Computed properties of CaLaIr4AsP3 (Imm2)

This crystal was built from CaLaCo4P4 (P4/mmm; itself a constructed crystal) by replacing Co by Ir, then replacing 25% of the P by As in an ordered pattern.

We optimised the atoms and lattice with plane-wave r2SCAN in VASP, keeping the symmetry. For comparison we relaxed it with PBEsol (Quantum ESPRESSO) and the machine-learned potential PET-OMat-S.

Computing times, on virtual CPUs of a shared Intel Xeon server
Method | k-points | One run
r2SCAN (VASP) | 5×5×5 | not given
r2SCAN (GPAW) | 5×5×5 | 2.4 h on 8 CPUs
PBEsol (Quantum ESPRESSO) | 5×5×5 | not given
PET-OMat-S | n/a | under 1 s on 1 CPU
One run is the wall time to compute the 20-atom cell from scratch, at fixed geometry with those k-points, plus any analysis of its bands, orbitals and charges, which differs between methods.

A machine-learned potential finds that this structure, once disturbed, distorts and gains at least 7 meV per atom. The formation energy's elemental references include orthorhombic P. The density of states is a broadened average over interpolated bands, and can be 20% or more from the value at the Fermi level itself.

The crystal is orthorhombic (Imm2). Its primitive cell in extended XYZ format, in Å:
20
Lattice="-3.9634 3.9634 0 -3.9629 -3.9629 0 3.9632 -0.0002 11.5871" pbc="T T T"
As 0 0 4.362
As -1.981 -1.981 10.235
P -3.963 0 4.072
P 0 0 7.442
P -3.963 0 7.419
P -1.981 -1.981 1.532
P -1.982 1.982 1.564
P -1.982 1.982 9.964
Ca 0 0 0.028
Ca -3.963 0 0.07
Ir -3.96 -1.978 2.785
Ir -3.966 1.979 2.785
Ir -0.001 1.985 8.7
Ir 0.001 -1.985 8.7
Ir -5.942 0.003 2.785
Ir -1.985 -0.003 2.785
Ir 1.985 -0.001 8.7
Ir -1.985 0.001 8.7
La -1.981 -1.981 5.81
La -1.982 1.982 5.848

Property | Method and value
Formation energy (eV/atom) | r2SCAN gives −0.905, PBEsol gives −0.830, PET-OMat-S gives −0.803
Volume per atom (Å³) | r2SCAN gives 18.20, PBEsol gives 17.62, PET-OMat-S gives 18.11
Density of states within 0.4 eV of E_F (states/eV per atom) | r2SCAN gives 0.41, PBEsol gives 0.45

It has no band gap in r2SCAN.

At 0 K, PET-OMat-S finds it unstable, with imaginary vibration at the zone centre (down to 43i cm⁻¹).